Relaxed surfaces of YIr2 (Fd-3m)

Miller indices refer to the conventional cell with roughly a = 7.5 Å. A slab's termination, or an adsorbate's site, needn't be the most stable one. Unless it was free, the lattice is the bulk crystal's, which may come from another functional.

A (310) slab (36 Ir and 18 Y atoms), relaxed in r2SCAN with the first 24 atoms held:
54
Lattice="7.5389 0 0 0 11.9201 0 0 0 25.4321" pbc="T T F"
Ir 0 1.192 10.63
Ir 3.769 7.152 10.63
Y 2.827 0 11.226
Ir 1.885 2.98 11.226
Y 0.942 5.96 11.226
Ir 1.885 8.94 11.226
Ir 3.769 4.768 11.822
Ir 0 10.728 11.822
Ir 5.654 0.596 12.418
Y 6.597 3.576 12.418
Ir 5.654 6.556 12.418
Y 4.712 9.536 12.418
Ir 3.769 2.384 13.014
Ir 0 8.344 13.014
Y 0.942 1.192 13.61
Ir 1.885 4.172 13.61
Y 2.827 7.152 13.61
Ir 1.885 10.132 13.61
Ir 3.769 0 14.206
Ir 0 5.96 14.206
Ir 5.654 1.788 14.802
Y 4.712 4.768 14.802
Ir 5.654 7.748 14.802
Y 6.597 10.728 14.802
Y 6.718 1.376 7.772
Ir 5.485 4.233 7.821
Y 4.591 7.336 7.772
Ir 5.824 10.193 7.821
Ir 3.83 0.052 8.398
Ir 7.478 6.012 8.398
Y 2.672 4.587 8.682
Y 1.097 10.547 8.682
Ir 1.936 1.625 8.914
Ir 1.833 7.585 8.914
Ir 7.526 3.628 9.456
Ir 3.782 9.588 9.456
Y 4.699 2.412 10.071
Ir 5.624 5.401 10.089
Y 6.61 8.372 10.071
Ir 5.684 11.361 10.089
Ir 7.495 3.615 15.437
Ir 3.813 9.575 15.437
Ir 1.896 5.475 15.972
Ir 1.874 11.435 15.972
Y 2.597 2.51 16.135
Y 1.172 8.47 16.135
Ir 7.455 1.166 16.518
Ir 3.854 7.126 16.518
Ir 5.532 2.997 17.046
Ir 5.776 8.957 17.046
Y 6.638 5.902 17.184
Y 4.671 11.862 17.184
Ir 3.888 4.775 17.492
Ir 7.421 10.735 17.492

A (100) slab (32 Ir and 16 Y atoms), relaxed in r2SCAN:
48
Lattice="5.3308 0 0 0 10.6616 0 0 0 30.3778" pbc="T T F"
Ir 1.38 6.664 7.846
Ir 3.95 6.664 7.846
Y 2.665 4.09 8.532
Y 2.665 9.237 8.532
Ir 0 5.282 9.55
Ir 0 8.045 9.55
Ir 0 0.093 9.629
Ir 0 2.572 9.629
Y 2.665 6.664 10.491
Y 2.665 1.333 10.562
Ir 1.362 3.976 11.374
Ir 3.969 3.976 11.374
Ir 1.362 9.351 11.374
Ir 3.969 9.351 11.374
Y 0 6.664 12.333
Y 0 1.333 12.396
Ir 2.665 2.67 13.334
Ir 2.665 5.315 13.301
Ir 2.665 8.012 13.301
Ir 2.665 10.657 13.334
Y 0 4.003 14.238
Y 0 9.324 14.238
Ir 1.328 1.333 15.211
Ir 4.002 1.333 15.211
Ir 1.337 6.664 15.167
Ir 3.994 6.664 15.167
Y 2.665 3.994 16.14
Y 2.665 9.333 16.14
Ir 0 5.326 17.044
Ir 0 8.001 17.044
Ir 0 2.681 17.077
Ir 0 10.646 17.077
Y 2.665 1.333 18.044
Y 2.665 6.664 17.981
Ir 1.304 4.02 19.004
Ir 4.027 4.02 19.004
Ir 1.304 9.307 19.004
Ir 4.027 9.307 19.004
Y 0 6.664 19.816
Y 0 1.333 19.887
Ir 2.665 5.424 20.749
Ir 2.665 7.903 20.749
Ir 2.665 2.714 20.828
Ir 2.665 10.613 20.828
Y 0 3.906 21.846
Y 0 9.421 21.846
Ir 1.285 1.333 22.532
Ir 4.046 1.333 22.532

A (221) slab (72 Ir and 36 Y atoms), relaxed in r2SCAN:
108
Lattice="5.3308 0 0 0 31.9849 0 0 0 26.6084" pbc="T T F"
Ir 2.681 3.568 7.807
Ir 5.316 3.568 7.807
Y 1.333 10.733 8.169
Y 1.333 26.689 8.255
Ir 1.333 5.763 8.372
Ir 1.333 14.044 8.355
Ir 1.333 29.937 8.385
Y 1.333 0.981 8.52
Ir 1.333 21.742 8.484
Y 1.333 16.896 8.682
Ir 0.004 8.108 8.946
Ir 2.662 8.108 8.946
Y 3.998 14.754 9.02
Ir 0.005 24.058 9.063
Ir 2.661 24.058 9.063
Y 3.998 30.773 9.093
Y 3.998 21.366 9.433
Ir 3.998 2.149 9.489
Y 3.998 5.476 9.479
Ir 3.998 18.164 9.517
Ir 3.998 10.22 9.618
Ir 3.998 26.165 9.69
Ir 0.027 12.418 10.198
Ir 2.638 12.418 10.198
Ir 0.018 28.388 10.268
Ir 2.648 28.388 10.268
Y 1.333 3.61 10.407
Y 1.333 19.663 10.499
Ir 1.333 6.698 10.757
Ir 1.333 14.665 10.817
Ir 1.333 30.635 10.818
Ir 1.333 22.712 10.87
Y 1.333 9.749 11.209
Ir 2.676 0.817 11.35
Ir 5.321 0.817 11.35
Y 1.333 25.73 11.309
Ir 2.696 16.864 11.408
Ir 5.301 16.864 11.408
Y 3.998 7.972 11.692
Y 3.998 23.923 11.765
Ir 3.998 3.111 11.918
Ir 3.998 19.108 11.98
Ir 3.998 11.141 12.067
Ir 3.998 27.091 12.123
Y 3.998 14.229 12.341
Y 3.998 30.2 12.405
Ir 2.687 5.324 12.554
Ir 5.31 5.324 12.554
Ir 2.687 21.316 12.654
Ir 5.309 21.316 12.654
Y 1.333 12.464 13.029
Y 1.333 28.462 13.098
Ir 1.333 7.564 13.25
Ir 1.333 15.548 13.304
Ir 1.333 31.541 13.304
Ir 1.333 23.533 13.358
Y 1.333 2.635 13.51
Y 1.333 18.632 13.579
Ir 2.687 9.78 13.955
Ir 5.309 9.78 13.955
Ir 2.687 25.773 14.054
Ir 5.31 25.773 14.054
Y 3.998 0.897 14.203
Y 3.998 16.867 14.267
Ir 3.998 4.006 14.485
Ir 3.998 19.955 14.541
Ir 3.998 11.988 14.628
Ir 3.998 27.985 14.691
Y 3.998 7.173 14.844
Y 3.998 23.125 14.916
Ir 2.696 14.233 15.201
Ir 5.301 14.233 15.201
Y 1.333 5.367 15.3
Ir 2.676 30.279 15.258
Ir 5.321 30.279 15.258
Y 1.333 21.347 15.399
Ir 1.333 8.384 15.739
Ir 1.333 0.461 15.791
Ir 1.333 16.431 15.792
Ir 1.333 24.399 15.851
Y 1.333 11.433 16.11
Y 1.333 27.486 16.201
Ir 0.018 2.708 16.34
Ir 2.648 2.708 16.34
Ir 0.027 18.678 16.411
Ir 2.638 18.678 16.411
Ir 3.998 4.931 16.919
Ir 3.998 20.877 16.99
Ir 3.998 12.932 17.092
Y 3.998 25.62 17.129
Ir 3.998 28.948 17.12
Y 3.998 9.73 17.175
Y 3.998 0.323 17.515
Ir 0.005 7.038 17.546
Ir 2.661 7.038 17.546
Y 3.998 16.342 17.588
Ir 0.004 22.988 17.662
Ir 2.662 22.988 17.662
Y 1.333 14.2 17.927
Ir 1.333 9.354 18.125
Y 1.333 30.116 18.088
Ir 1.333 1.159 18.223
Ir 1.333 25.333 18.236
Ir 1.333 17.053 18.253
Y 1.333 4.408 18.353
Y 1.333 20.363 18.439
Ir 2.681 27.528 18.801
Ir 5.316 27.528 18.801

A (221) slab (36 Ir and 18 Y atoms), relaxed in r2SCAN with the first 21 atoms held:
54
Lattice="5.3308 0 0 0 15.9924 0 0 0 26.2942" pbc="T T F"
Ir 0 12.439 11.105
Ir 2.665 12.439 11.105
Y 1.333 3.554 11.419
Ir 1.333 6.664 11.734
Ir 1.333 14.66 11.734
Y 1.333 9.773 12.048
Ir 0 0.888 12.362
Ir 2.665 0.888 12.362
Y 3.998 7.996 12.676
Ir 3.998 3.11 12.99
Ir 3.998 11.106 12.99
Y 3.998 14.216 13.304
Ir 0 5.331 13.618
Ir 2.665 5.331 13.618
Y 1.333 12.439 13.932
Ir 1.333 7.552 14.247
Ir 1.333 15.548 14.247
Y 1.333 2.665 14.561
Ir 0 9.773 14.875
Ir 2.665 9.773 14.875
Y 3.998 0.888 15.189
Y 3.998 6.229 7.868
Ir 3.998 9.614 8.053
Ir 3.998 1.279 8.161
Y 3.998 12.46 8.392
Ir 2.668 3.605 8.708
Ir 5.328 3.605 8.708
Y 1.333 10.338 8.738
Y 1.333 0.925 9.161
Ir 1.333 13.735 9.234
Ir 1.333 5.734 9.29
Ir 2.685 7.968 9.859
Ir 5.311 7.968 9.859
Y 3.998 15.219 10.215
Ir 3.998 2.276 10.53
Ir 3.998 10.191 10.538
Y 3.998 5.298 10.889
Ir 3.998 3.961 15.479
Ir 3.998 11.935 15.519
Y 3.998 7.024 15.797
Ir 2.686 14.207 16.087
Ir 5.31 14.207 16.087
Ir 1.333 0.407 16.731
Y 1.333 5.172 16.721
Ir 1.333 8.469 16.729
Y 1.333 11.802 17.22
Ir 2.671 2.546 17.305
Ir 5.325 2.546 17.305
Y 3.998 9.612 17.742
Ir 3.998 4.882 17.864
Ir 3.998 12.626 17.944
Y 3.998 15.816 18.163
Ir 0.019 7.057 18.42
Ir 2.646 7.057 18.42

A (100) slab (32 Ir and 16 Y atoms), relaxed in r2SCAN:
48
Lattice="7.5389 0 0 0 7.5389 0 0 0 30.3778" pbc="T T F"
Y 0.942 6.597 7.851
Ir 0.211 1.792 8.715
Ir 1.673 3.862 8.715
Ir 3.677 5.866 8.715
Ir 5.747 7.327 8.715
Y 3.053 1.168 9.38
Y 6.371 4.486 9.38
Ir 5.717 1.822 10.449
Ir 3.707 3.832 10.449
Ir 1.859 5.679 10.597
Ir 0.025 7.514 10.597
Y 0.942 2.827 11.398
Y 4.712 6.597 11.398
Ir 3.756 1.871 12.264
Ir 5.667 3.783 12.264
Ir 1.928 0.044 12.365
Ir 7.495 5.611 12.365
Y 6.589 0.95 13.304
Y 2.834 4.704 13.304
Ir 3.799 0.054 14.272
Ir 1.939 1.915 14.272
Ir 7.485 3.739 14.272
Ir 5.624 5.6 14.272
Y 4.712 2.827 15.212
Y 0.942 6.597 15.166
Ir 0.03 1.831 16.105
Ir 1.855 3.823 16.105
Ir 3.716 5.684 16.105
Ir 5.708 7.509 16.105
Y 2.82 0.935 17.073
Y 6.604 4.719 17.073
Ir 5.698 1.841 18.013
Ir 3.726 3.813 18.013
Ir 7.526 0.013 18.114
Ir 1.898 5.641 18.114
Y 0.942 2.827 18.98
Y 4.712 6.597 18.98
Ir 3.795 1.91 19.78
Ir 5.629 3.744 19.78
Ir 1.948 0.063 19.929
Ir 7.476 5.591 19.929
Y 6.822 0.717 20.998
Y 2.601 4.937 20.998
Ir 3.981 0.093 21.663
Ir 1.978 2.096 21.663
Ir 7.446 3.558 21.663
Ir 5.443 5.561 21.663
Y 4.712 2.827 22.526

A (531) slab (36 Ir and 18 Y atoms), relaxed in r2SCAN with the first 18 atoms held:
54
Lattice="9.2332 0 0 -1.5389 9.1041 0 0 0 26.2909" pbc="T T F"
Ir 0 2.341 11.473
Ir -0.769 6.893 11.473
Ir 3.847 6.893 11.473
Y 3.078 2.081 11.951
Ir 1.539 8.064 12.11
Y 1.539 4.942 12.269
Ir 0.769 0.13 12.747
Ir 5.386 0.13 12.747
Ir 4.617 4.682 12.747
Y 7.694 4.422 13.225
Ir 7.694 1.301 13.384
Y 6.155 7.283 13.544
Ir 0.769 2.471 14.022
Ir 5.386 2.471 14.022
Ir 0 7.023 14.022
Y 3.078 6.763 14.499
Ir 3.078 3.642 14.659
Y 3.078 0.52 14.818
Ir 3.261 4.546 7.789
Ir 2.349 8.863 7.82
Ir 6.826 8.932 7.929
Y 6.227 4.028 8.124
Y 4.517 7.068 8.405
Ir 6.151 1.047 8.458
Ir 3.892 2.262 8.935
Ir 8.406 2.176 9.047
Ir 7.593 6.846 9.002
Y 1.371 6.362 9.137
Y 1.592 0.399 9.413
Ir 1.555 3.384 9.584
Ir 8.446 4.564 10.068
Ir 3.913 4.547 10.244
Ir 3.064 9.086 10.259
Y 6.183 8.841 10.7
Ir 6.16 5.712 10.837
Y 6.154 2.573 11.024
Ir 6.098 0.228 15.277
Ir 0.774 4.795 15.313
Ir 5.347 4.803 15.309
Y 7.679 9.094 15.685
Ir 7.651 5.976 15.851
Y 7.616 2.785 15.994
Ir 1.61 2.626 16.595
Ir 5.372 7.138 16.569
Ir 0.724 7.073 16.672
Ir 2.983 8.399 17.131
Y 4.564 2.235 17.237
Y 3.172 5.403 17.36
Ir 2.146 0.325 17.619
Ir 6.976 0.366 17.718
Ir 6.296 4.815 17.784
Ir -0.09 1.479 18.188
Y -0.099 4.478 18.157
Y 7.437 7.51 18.517

A (210) slab (28 Ir and 14 Y atoms), relaxed in r2SCAN with the first 16 atoms held:
42
Lattice="7.5389 0 0 -3.7695 8.4288 0 0 0 27.1003" pbc="T T F"
Y 0.942 5.479 11.443
Ir 5.654 0 11.864
Ir 3.769 4.214 11.864
Y -0.942 2.95 12.286
Ir 3.769 1.686 12.707
Ir -1.885 5.9 12.707
Y 0.942 0.421 13.129
Ir 1.885 3.372 13.55
Ir 0 7.586 13.55
Y 2.827 6.322 13.972
Ir 5.654 0.843 14.393
Ir 0 5.057 14.393
Y 4.712 3.793 14.814
Ir 0 2.529 15.236
Ir -1.885 6.743 15.236
Y 2.827 1.264 15.657
Ir 5.442 4.614 7.773
Y -2.881 7.287 8.138
Ir 2.028 1.588 8.678
Ir -0.016 5.971 8.702
Y 2.778 4.562 8.82
Y 4.947 2.035 9.398
Ir 0.064 3.425 9.384
Ir 1.859 7.46 9.389
Ir -0.026 0.885 10.18
Ir -1.909 5.001 10.266
Y -0.909 8.071 10.619
Ir 3.773 6.731 11.001
Ir 1.889 2.582 11.056
Ir 1.866 4.178 16.037
Ir 3.735 8.423 16.08
Y 0.918 7.104 16.443
Ir 3.745 5.866 16.891
Ir 5.748 1.687 17.011
Y -1.18 4.69 17.518
Ir 3.693 3.298 17.699
Ir -1.885 7.683 17.729
Y 1.07 2.154 18.187
Ir 3.825 0.801 18.364
Ir 1.784 5.073 18.45
Y 2.96 7.69 18.923
Ir 0.123 6.791 19.137

A (100) slab (16 Ir and 8 Y atoms), relaxed in r2SCAN with the first 9 atoms held:
24
Lattice="5.3308 0 0 0 5.3308 0 0 0 29.4355" pbc="T T F"
Y 1.333 0 12.362
Ir 3.998 1.333 13.304
Ir 3.998 3.998 13.304
Y 1.333 2.665 14.247
Ir 0 0 15.189
Ir 2.665 0 15.189
Y 3.998 2.665 16.131
Ir 1.333 1.333 17.074
Ir 1.333 3.998 17.074
Ir 2.716 0 7.851
Ir 5.28 0 7.851
Y 3.998 2.665 8.404
Ir 1.333 1.359 9.581
Ir 1.333 3.972 9.581
Y 3.998 0 10.431
Ir 2.724 2.665 11.368
Ir 5.272 2.665 11.368
Y 3.998 0 17.983
Ir 2.667 2.665 19
Ir 5.329 2.665 19
Y 1.333 0 19.756
Ir 3.998 1.248 20.789
Ir 3.998 4.083 20.789
Y 1.333 2.665 21.649
